Relaxed point defects in NiPt3Si4 (P21/m)

Each is one defect in a periodic cell, named by the atoms that it adds and removes. Nearby atoms may have rearranged, and its site needn't be the most stable one. Unless it was free, the lattice is the bulk crystal's, which may come from another functional.

One interstitial H atom (HNi8Pt24Si32), relaxed in PBEsol with the lattice free:
65
Lattice="5.4536 0 11.7881 10.9074 7.0815 11.7956 16.3608 14.1629 35.3643" pbc="T T T"
Si 1.716 0.88 2.563
Pt 2.714 0.882 4.78
Ni 5.452 2.648 7.694
Si 7.11 4.42 8.245
Pt 8.181 4.42 10.622
Si 6.434 2.651 11.3
Pt 10.91 6.197 13.687
Si 7.181 4.42 14.35
Si 9.237 6.191 15.357
Pt 8.175 4.42 16.569
Si 11.745 6.195 17.214
Si 10.039 4.42 18.172
Si 10.032 7.957 18.168
Ni 10.906 6.191 19.482
Si 12.554 7.955 20.028
Si 14.65 9.715 21.044
Pt 10.897 4.42 21.708
Pt 10.891 7.961 21.71
Pt 13.621 7.959 22.42
Si 11.888 6.188 23.088
Si 11.88 9.717 23.103
Si 15.372 7.962 24.092
Pt 13.637 9.726 24.749
Pt 13.635 6.188 24.753
Pt 16.372 9.73 25.476
Si 12.624 7.959 26.139
Si 14.675 9.726 27.125
Ni 16.344 7.961 27.69
Ni 16.348 11.501 27.683
Pt 13.56 11.501 28.313
Pt 13.621 7.957 28.356
Si 17.215 9.725 28.988
Si 15.416 11.501 29.818
Pt 19.064 9.736 30.617
Pt 19.064 13.266 30.617
H 16.313 11.501 31.243
Ni 16.354 9.731 31.263
Ni 16.354 13.271 31.263
Si 18.162 11.501 31.931
Si 20.104 13.287 32.833
Pt 16.374 11.501 33.545
Pt 19.101 11.501 34.232
Pt 19.075 15.043 34.208
Si 17.334 13.285 34.892
Si 20.845 11.501 35.892
Si 20.825 15.04 35.88
Pt 19.091 13.276 36.537
Pt 21.825 13.272 37.264
Pt 21.817 16.805 37.263
Si 18.056 11.501 37.895
Si 20.128 13.276 38.913
Ni 21.798 15.041 39.479
Si 22.668 13.277 40.777
Si 22.652 16.807 40.79
Si 20.939 15.045 41.745
Pt 24.533 16.818 42.389
Si 23.461 15.047 43.605
Si 25.529 16.804 44.612
Pt 21.798 15.041 45.286
Si 26.276 18.582 47.679
Pt 24.542 16.814 48.33
Si 25.598 16.811 50.721
Ni 27.24 18.582 51.264
Pt 29.987 20.347 54.177
Si 30.982 20.361 56.4
